Relaxed structures: P63/mmc MnAs(10-10) on Cmcm TiSi2(010)

3 cells of MnAs(10-10) on 5 of TiSi2(010), with [1-210] along [001]; the film is strained by +3.2% and −4.6% in the plane and +0.8% along its normal. The learned potential PET-MAD placed the film on the substrate, for up to three pairs of terminations. DFT then relaxed up to 6 Å on each side of the interface, with the rest of the substrate held and the rest of the film rigid, and the same atoms of each slab alone.

The interface (24 As, 24 Mn, 40 Si and 20 Ti atoms), relaxed in r2SCAN+rVV10:
108
Lattice="0 3.5634 0 -17.612 0 0 0 0 38.4" pbc="T T F"
Si -14.094 0.892 6.667
Si -10.572 0.892 6.667
Si -7.049 0.892 6.667
Si -3.527 0.892 6.667
Si -0.004 0.892 6.667
Si -15.853 2.679 6.683
Si -12.33 2.679 6.683
Si -8.808 2.679 6.683
Si -5.285 2.679 6.683
Si -1.763 2.679 6.683
Ti -15.853 0.892 8.697
Ti -12.331 0.892 8.697
Ti -8.809 0.892 8.697
Ti -5.286 0.892 8.697
Ti -1.764 0.892 8.697
Si -14.092 2.674 9.184
Si -10.57 2.674 9.184
Si -7.048 2.674 9.184
Si -3.525 2.674 9.184
Si -0.003 2.674 9.184
Si -14.09 0.89 10.802
Si -10.567 0.89 10.802
Si -7.045 0.89 10.802
Si -3.523 0.89 10.802
Si 0 0.89 10.802
Ti -15.851 2.673 11.421
Ti -12.328 2.673 11.421
Ti -8.806 2.673 11.421
Ti -5.284 2.673 11.421
Ti -1.761 2.673 11.421
Si -15.853 0.891 13.408
Si -12.328 0.891 13.369
Si -8.803 0.891 13.408
Si -5.287 0.891 13.394
Si -1.757 0.891 13.395
Si -14.094 2.673 13.402
Si -10.562 2.673 13.402
Si -7.046 2.673 13.427
Si -3.522 2.673 13.399
Si 0.002 2.673 13.427
Ti -3.522 0.891 15.341
Ti -17.599 0.891 15.409
Ti -14.098 0.891 15.376
Ti -10.558 0.891 15.377
Ti -7.057 0.891 15.408
Si -12.329 2.672 15.889
Si -5.263 2.673 16.02
Si -1.781 2.673 16.025
Si -15.82 2.672 16.143
Si -8.834 2.672 16.143
Si -12.331 0.891 17.373
Si -5.221 0.891 17.629
Si -1.822 0.891 17.638
Si -15.816 0.891 17.799
Si -8.84 0.891 17.798
Ti -6.991 2.673 18.103
Ti -3.522 2.672 18.107
Ti -0.05 2.673 18.102
Ti -14.017 2.672 18.22
Ti -10.643 2.672 18.216
As -12.311 0.891 19.789
As -6.663 0.891 19.956
As -0.357 0.891 19.957
Mn -4.939 2.672 20.699
Mn -2.088 2.673 20.684
Mn -16.476 2.673 20.905
Mn -8.138 2.673 20.925
Mn -13.684 2.673 21.081
Mn -10.935 2.673 21.083
As -3.508 0.891 21.849
As -15.162 0.891 22.053
As -9.461 0.891 22.057
As -6.45 2.673 22.972
As -0.558 2.673 22.964
As -12.311 2.673 23.175
Mn -16.73 0.891 24.135
Mn -7.892 0.891 24.138
Mn -4.974 0.891 24.087
Mn -2.034 0.891 24.084
Mn -13.776 0.891 24.2
Mn -10.847 0.891 24.202
As -15.246 2.673 25.228
As -9.375 2.673 25.228
As -3.505 2.673 25.228
As -12.311 0.891 26.314
As -6.44 0.891 26.314
As -0.569 0.891 26.314
Mn -16.714 2.673 27.401
Mn -13.778 2.673 27.401
Mn -10.843 2.673 27.401
Mn -7.908 2.673 27.401
Mn -4.972 2.673 27.401
Mn -2.037 2.673 27.401
As -15.246 0.891 28.488
As -9.375 0.891 28.488
As -3.505 0.891 28.488
As -12.311 2.673 29.574
As -6.44 2.673 29.574
As -0.569 2.673 29.574
Mn -16.714 0.891 30.661
Mn -13.778 0.891 30.661
Mn -10.843 0.891 30.661
Mn -7.908 0.891 30.661
Mn -4.972 0.891 30.661
Mn -2.037 0.891 30.661
As -15.246 2.673 31.747
As -9.375 2.673 31.747
As -3.505 2.673 31.747

The strained slab of P63/mmc MnAs(10-10) alone (24 As and 24 Mn atoms), relaxed in r2SCAN+rVV10:
48
Lattice="0 3.5634 0 -17.612 0 0 0 0 25.6" pbc="T T F"
As -12.304 0.891 6.763
As -6.433 0.891 6.763
As -0.562 0.891 6.763
Mn -16.785 2.673 7.948
Mn -13.694 2.673 7.947
Mn -10.914 2.673 7.948
Mn -7.823 2.673 7.947
Mn -5.044 2.673 7.948
Mn -1.952 2.673 7.947
As -15.239 0.891 8.935
As -9.368 0.891 8.935
As -3.498 0.891 8.935
As -12.305 2.673 10.119
As -6.434 2.673 10.119
As -0.563 2.673 10.119
Mn -16.7 0.891 11.165
Mn -13.779 0.891 11.167
Mn -10.829 0.891 11.165
Mn -7.908 0.891 11.167
Mn -4.958 0.891 11.165
Mn -2.038 0.891 11.167
As -15.24 2.673 12.257
As -9.369 2.673 12.257
As -3.498 2.673 12.257
As -12.304 0.891 13.343
As -6.434 0.891 13.343
As -0.563 0.891 13.343
Mn -16.707 2.673 14.43
Mn -13.772 2.673 14.43
Mn -10.837 2.673 14.43
Mn -7.901 2.673 14.43
Mn -4.966 2.673 14.43
Mn -2.031 2.673 14.43
As -15.24 0.891 15.517
As -9.369 0.891 15.517
As -3.498 0.891 15.517
As -12.304 2.673 16.603
As -6.434 2.673 16.603
As -0.563 2.673 16.603
Mn -16.707 0.891 17.69
Mn -13.772 0.891 17.69
Mn -10.837 0.891 17.69
Mn -7.901 0.891 17.69
Mn -4.966 0.891 17.69
Mn -2.031 0.891 17.69
As -15.24 2.673 18.776
As -9.369 2.673 18.776
As -3.498 2.673 18.776

The interface (24 As, 24 Mn, 40 Si and 20 Ti atoms), relaxed in r2SCAN+rVV10:
108
Lattice="0 3.5634 0 -17.612 0 0 0 0 38.4" pbc="T T F"
Si -15.85 0.889 6.521
Si -12.328 0.889 6.521
Si -8.805 0.889 6.521
Si -5.283 0.889 6.521
Si -1.76 0.889 6.521
Ti -14.089 2.671 7.112
Ti -10.567 2.671 7.112
Ti -7.045 2.671 7.112
Ti -3.522 2.671 7.112
Ti 0 2.671 7.112
Si -17.61 0.893 9.064
Si -14.088 0.893 9.064
Si -10.565 0.893 9.064
Si -7.043 0.893 9.064
Si -3.52 0.893 9.064
Si -15.849 2.675 9.086
Si -12.327 2.675 9.086
Si -8.805 2.675 9.086
Si -5.282 2.675 9.086
Si -1.76 2.675 9.086
Ti -15.851 0.891 11.081
Ti -12.328 0.891 11.081
Ti -8.806 0.891 11.081
Ti -5.284 0.891 11.081
Ti -1.761 0.891 11.081
Si -14.09 2.673 11.653
Si -10.567 2.673 11.653
Si -7.045 2.673 11.653
Si -3.522 2.673 11.653
Si 0 2.673 11.653
Si -14.09 0.891 13.229
Si -10.567 0.891 13.229
Si -7.045 0.891 13.229
Si -3.522 0.891 13.229
Si 0 0.891 13.229
Ti -15.854 2.673 13.796
Ti -12.334 2.673 13.814
Ti -8.8 2.673 13.815
Ti -5.28 2.673 13.796
Ti -1.761 2.673 13.827
Si -15.862 0.891 15.811
Si -5.271 0.891 15.81
Si -1.76 0.891 15.817
Si -17.587 2.672 15.827
Si -14.099 2.673 15.828
Si -10.567 2.673 15.838
Si -7.034 2.673 15.828
Si -3.547 2.673 15.826
Si -12.332 0.891 15.852
Si -8.803 0.891 15.853
Ti -17.589 0.891 17.812
Ti -14.176 0.891 17.777
Ti -10.569 0.891 17.774
Ti -6.955 0.891 17.778
Ti -3.545 0.891 17.809
Si -1.761 2.673 18.089
Si -12.388 2.673 18.543
Si -8.746 2.673 18.523
Si -15.898 2.673 18.789
Si -5.234 2.673 18.784
As -1.766 0.891 19.953
As -13.391 0.891 20.212
As -7.783 0.891 20.202
Mn -3.491 2.673 20.615
Mn -0.043 2.673 20.608
Mn -14.943 2.673 21.203
Mn -12.021 2.673 21.211
Mn -9.148 2.673 21.207
Mn -6.216 2.673 21.182
As -16.49 0.891 22.08
As -4.67 0.891 22.075
As -10.583 0.891 22.188
As -1.772 2.672 23.017
As -13.502 2.673 23.284
As -7.652 2.672 23.276
Mn -3.207 0.891 24.232
Mn -0.34 0.891 24.234
Mn -14.999 0.891 24.27
Mn -12.048 0.891 24.318
Mn -9.108 0.891 24.313
Mn -6.158 0.891 24.266
As -16.449 2.673 25.358
As -10.578 2.673 25.358
As -4.708 2.673 25.358
As -13.514 0.891 26.445
As -7.643 0.891 26.445
As -1.772 0.891 26.445
Mn -14.981 2.673 27.532
Mn -12.046 2.673 27.532
Mn -9.111 2.673 27.532
Mn -6.175 2.673 27.532
Mn -3.24 2.673 27.532
Mn -0.305 2.673 27.532
As -16.449 0.891 28.618
As -10.578 0.891 28.618
As -4.708 0.891 28.618
As -13.514 2.673 29.705
As -7.643 2.673 29.705
As -1.772 2.673 29.705
Mn -14.981 0.891 30.792
Mn -12.046 0.891 30.792
Mn -9.111 0.891 30.792
Mn -6.175 0.891 30.792
Mn -3.24 0.891 30.792
Mn -0.305 0.891 30.792
As -16.449 2.673 31.878
As -10.578 2.673 31.878
As -4.708 2.673 31.878

The interface (24 As, 24 Mn, 40 Si and 20 Ti atoms), relaxed in r2SCAN+rVV10:
108
Lattice="0 3.5634 0 -17.612 0 0 0 0 38.4" pbc="T T F"
Ti -14.093 0.891 6.752
Ti -10.57 0.891 6.752
Ti -7.048 0.891 6.752
Ti -3.526 0.891 6.752
Ti -0.003 0.891 6.752
Si -15.854 2.673 6.934
Si -12.332 2.673 6.934
Si -8.809 2.673 6.934
Si -5.287 2.673 6.934
Si -1.764 2.673 6.934
Si -15.851 0.889 8.662
Si -12.329 0.889 8.662
Si -8.807 0.889 8.662
Si -5.284 0.889 8.662
Si -1.762 0.889 8.662
Ti -14.089 2.67 9.331
Ti -10.567 2.67 9.331
Ti -7.044 2.67 9.331
Ti -3.522 2.67 9.331
Ti 0.001 2.67 9.331
Si -14.09 0.891 11.284
Si -10.567 0.891 11.284
Si -7.045 0.891 11.284
Si -3.522 0.891 11.284
Si 0 0.891 11.284
Si -15.851 2.673 11.292
Si -12.328 2.673 11.292
Si -8.806 2.673 11.292
Si -5.284 2.673 11.292
Si -1.761 2.673 11.292
Ti -15.851 0.891 13.271
Ti -12.328 0.891 13.271
Ti -8.806 0.891 13.271
Ti -5.284 0.891 13.271
Ti -1.761 0.891 13.271
Si -14.09 2.672 13.842
Si -7.032 2.671 13.842
Si -3.535 2.671 13.842
Si -17.605 2.672 13.852
Si -10.574 2.672 13.852
Si -14.09 0.889 15.431
Si -7.005 0.888 15.433
Si -3.563 0.888 15.433
Si -17.605 0.889 15.458
Si -10.575 0.889 15.458
Ti -8.787 2.671 15.962
Ti -1.78 2.671 15.962
Ti -15.849 2.671 16.075
Ti -12.331 2.671 16.075
Ti -5.284 2.667 16.159
Si -8.772 0.894 17.839
Si -1.796 0.894 17.839
Si -14.09 2.711 17.947
Si -10.536 2.674 17.965
Si -0.032 2.674 17.965
Si -7.089 2.681 18.092
Si -3.479 2.681 18.091
Si -15.92 0.893 18.172
Si -12.259 0.893 18.172
Si -5.285 0.885 18.358
Mn -10.258 0.882 19.714
Mn -0.31 0.882 19.715
As -8.353 2.631 20.214
As -2.219 2.631 20.213
As -14.092 2.606 20.256
Mn -6.729 0.843 20.998
Mn -3.844 0.843 20.996
Mn -15.627 0.831 21.087
Mn -12.555 0.831 21.086
As -17.242 2.617 21.763
As -10.94 2.617 21.761
As -5.287 2.623 22.097
As -14.091 0.828 23.12
As -8.147 0.831 23.121
As -2.426 0.831 23.12
Mn -15.583 2.609 24.115
Mn -12.604 2.609 24.119
Mn -9.672 2.611 24.075
Mn -0.902 2.611 24.076
Mn -6.755 2.612 24.214
Mn -3.819 2.612 24.211
As -17.028 0.828 25.221
As -11.157 0.828 25.221
As -5.287 0.828 25.221
As -14.093 2.61 26.307
As -8.222 2.61 26.307
As -2.351 2.61 26.307
Mn -15.56 0.828 27.394
Mn -12.625 0.828 27.394
Mn -9.69 0.828 27.394
Mn -6.754 0.828 27.394
Mn -3.819 0.828 27.394
Mn -0.884 0.828 27.394
As -17.028 2.61 28.48
As -11.157 2.61 28.48
As -5.287 2.61 28.48
As -14.093 0.828 29.567
As -8.222 0.828 29.567
As -2.351 0.828 29.567
Mn -15.56 2.61 30.654
Mn -12.625 2.61 30.654
Mn -9.69 2.61 30.654
Mn -6.754 2.61 30.654
Mn -3.819 2.61 30.654
Mn -0.884 2.61 30.654
As -17.028 0.828 31.74
As -11.157 0.828 31.74
As -5.287 0.828 31.74
